Relaxed structures: Na(110) on HfO2(001) (baddeleyite structure)

The metal film is strained to fit the substrate, and the learned potential PET-MAD placed it. DFT then relaxed the substrate's upper half and the film's two nearest planes, with the rest of the film rigid.

The strained film alone (24 Na atoms), relaxed in r2SCAN+rVV10:
24
Lattice="5.0923 5.1839 0 -10.1846 5.1839 0 0 0 31.2543" pbc="T T F"
Na -6.187 4.962 16.886
Na -3.629 7.589 16.896
Na 1.933 2.923 17.044
Na -1.473 4.544 17.04
Na 4.487 5.455 17.038
Na 1.076 7.178 17.047
Na -1.054 2.426 19.85
Na -4.141 4.497 19.814
Na -8.137 5.572 19.817
Na -1.586 7.095 19.788
Na -5.595 8.159 19.806
Na 1.491 5.02 19.873
Na 1.952 2.887 22.789
Na -1.443 4.615 22.789
Na 4.498 5.479 22.789
Na -4.838 6.343 22.789
Na 1.103 7.207 22.789
Na -2.292 8.935 22.789
Na -1.018 2.455 25.766
Na -4.413 4.183 25.766
Na 1.528 5.047 25.766
Na -7.808 5.911 25.766
Na -1.867 6.775 25.766
Na -5.262 8.503 25.766

The substrate's slab alone (24 Hf and 48 O atoms), relaxed in r2SCAN+rVV10:
72
Lattice="5.0923 5.1839 0 -10.1846 5.1839 0 0 0 31.2543" pbc="T T F"
O 1.488 1.514 5.5
O -3.605 6.698 5.5
O 1.488 6.698 5.5
O -6.39 4.166 5.854
O -1.298 4.166 5.854
O 3.795 4.166 5.854
Hf -9.917 5.423 6.414
Hf -4.824 5.423 6.414
Hf 0.268 5.422 6.414
Hf -2.47 2.763 6.657
Hf 2.623 2.762 6.657
Hf -2.47 7.946 6.657
O -0.964 1.546 7.155
O -6.056 6.729 7.155
O -0.964 6.729 7.155
O -4.054 3.871 7.583
O 1.039 3.871 7.583
O -4.054 9.055 7.583
O -8.776 6.386 8.057
O -3.684 6.386 8.057
O 1.408 6.386 8.057
O -6.828 3.508 8.587
O -1.736 3.508 8.587
O 3.356 3.508 8.587
Hf -0.063 2.372 8.974
Hf -5.155 7.555 8.974
Hf -0.063 7.555 8.974
Hf -8.012 4.947 9.362
Hf -2.92 4.947 9.362
Hf 2.172 4.947 9.362
O -1.264 0.927 9.732
O -6.357 6.111 9.732
O -1.264 6.111 9.732
O -4.505 3.844 10.377
O 0.587 3.844 10.377
O -4.505 9.028 10.377
O 1.056 1.32 10.68
O -4.036 6.504 10.68
O 1.056 6.504 10.68
O -7.24 4.243 11.218
O -2.148 4.243 11.218
O 2.944 4.243 11.218
Hf -5.603 5.419 11.625
Hf -0.511 5.419 11.625
Hf 4.582 5.419 11.625
Hf -3.358 2.82 12.008
Hf 1.735 2.82 12.008
Hf -3.358 8.004 12.008
O -1.695 1.668 12.402
O -6.787 6.852 12.402
O -1.695 6.852 12.402
O -4.825 3.987 12.916
O 0.267 3.987 12.916
O -4.826 9.171 12.916
O 0.622 1.32 13.426
O -4.47 6.504 13.426
O 0.622 6.504 13.426
O -2.45 3.656 13.817
O 2.643 3.656 13.817
O -2.449 8.84 13.817
Hf -0.957 2.424 14.332
Hf -6.05 7.608 14.332
Hf -0.957 7.608 14.332
Hf -8.781 4.953 14.572
Hf -3.688 4.953 14.572
Hf 1.404 4.953 14.572
O -7.223 6.213 15.141
O -2.131 6.213 15.141
O 2.962 6.213 15.141
O -4.911 3.678 15.48
O 0.181 3.678 15.479
O -4.911 8.862 15.479

The strained film alone (24 Na atoms), relaxed in r2SCAN+rVV10:
24
Lattice="5.0923 5.1839 0 -10.1846 5.1839 0 0 0 31.2543" pbc="T T F"
Na -1.379 1.218 17.798
Na -4.774 2.946 17.798
Na 1.167 3.81 17.798
Na -8.169 4.674 17.798
Na -2.228 5.538 17.798
Na -5.623 7.266 17.798
Na 1.578 1.651 20.639
Na -1.817 3.379 20.639
Na 4.124 4.243 20.639
Na -5.212 5.107 20.639
Na 0.729 5.971 20.639
Na -2.666 7.699 20.639
Na -1.39 1.22 23.588
Na -4.785 2.948 23.588
Na 1.156 3.811 23.588
Na -8.18 4.675 23.588
Na -2.239 5.539 23.588
Na -5.634 7.267 23.588
Na 1.581 1.652 26.565
Na -1.814 3.38 26.565
Na 4.127 4.243 26.565
Na -5.209 5.107 26.565
Na 0.732 5.971 26.565
Na -2.663 7.699 26.565
